CaFAt (P4/nmm)

The starting structure is a guess, made by putting other elements into another crystal's structure, with its cell estimated from like compounds, by learned potentials and a fit to DFT's volumes.

How was it computed?
The geometry is from HSE06+D3 (VASP, 520 eV cutoff) under symmetry constraints. Values from r2SCAN+D3(BJ) (our DFT code) and the machine-learned potential PET-MAD-S 1.6+D3(BJ) follow a separate relaxation.

Computing times, on virtual CPUs of a shared AMD EPYC server
Method | k-points | One run
HSE06+D3 (VASP) | 4×4×2 | not given
r2SCAN+D3(BJ) (our DFT code) | 6×6×3 | 36 s on 1 CPU
r2SCAN+D4 (our DFT code) | 6×6×3 | 26 s on 1 CPU
HSEsol (VASP) | 3×3×2 | not given
PET-MAD-S 1.6+D3(BJ) | n/a | under 1 s on 1 CPU
One run is the wall time to compute the 6-atom cell from scratch, at fixed geometry with those k-points, plus any analysis of its bands, orbitals and charges, which differs between methods. Semilocal runs correct the energies, forces and stresses of HSE06+D3 (VASP) for a coarse k-mesh, and a single run's time leaves them out.

Spin-orbit coupling splits the 6p bands of At by 2 eV or more, so the gaps, masses and densities of states of a method without it are rough. HSE06+D3 (VASP): In tests on layered crystals, this functional mostly had a layer's own lattice within 1%, but put the layers 2 to 3% too far apart. The HSE06+D3 k-mesh is coarse, which can put its gap about 0.05 eV off.

Where are the atoms?
The crystal is tetragonal (P4/nmm). Its primitive cell in extended XYZ format, in Å:
6
Lattice="4.0456 0 0 0 4.0456 0 0 0 9.5632" pbc="T T T"
F 0 0 0
F 2.023 2.023 0
Ca 2.023 0 1.247
Ca 0 2.023 8.316
At 2.023 0 6.544
At 0 2.023 3.019

What is known of its stability?
At 0 K, rVV10 in our DFT code finds no imaginary vibration at the zone centre.

What does the calculation predict?
Band gap (eV): HSE06+D3 gives 3.94, r2SCAN+D3(BJ) gives 3.77
Formation energy (eV/atom): r2SCAN+D3(BJ) gives −3.078, PET-MAD-S 1.6+D3(BJ) gives −3.024
Volume per atom (Å³): HSE06+D3 gives 26.09, r2SCAN+D3(BJ) gives 25.43, PET-MAD-S 1.6+D3(BJ) gives 25.91
Bulk modulus (GPa): PET-MAD-S 1.6+D3(BJ) gives 21

In HSE06+D3 the gap is indirect; the conduction edge is mainly At s and Ca s. All-electron LDA in the program FLEUR disagrees on the band gap, giving 2.77 eV.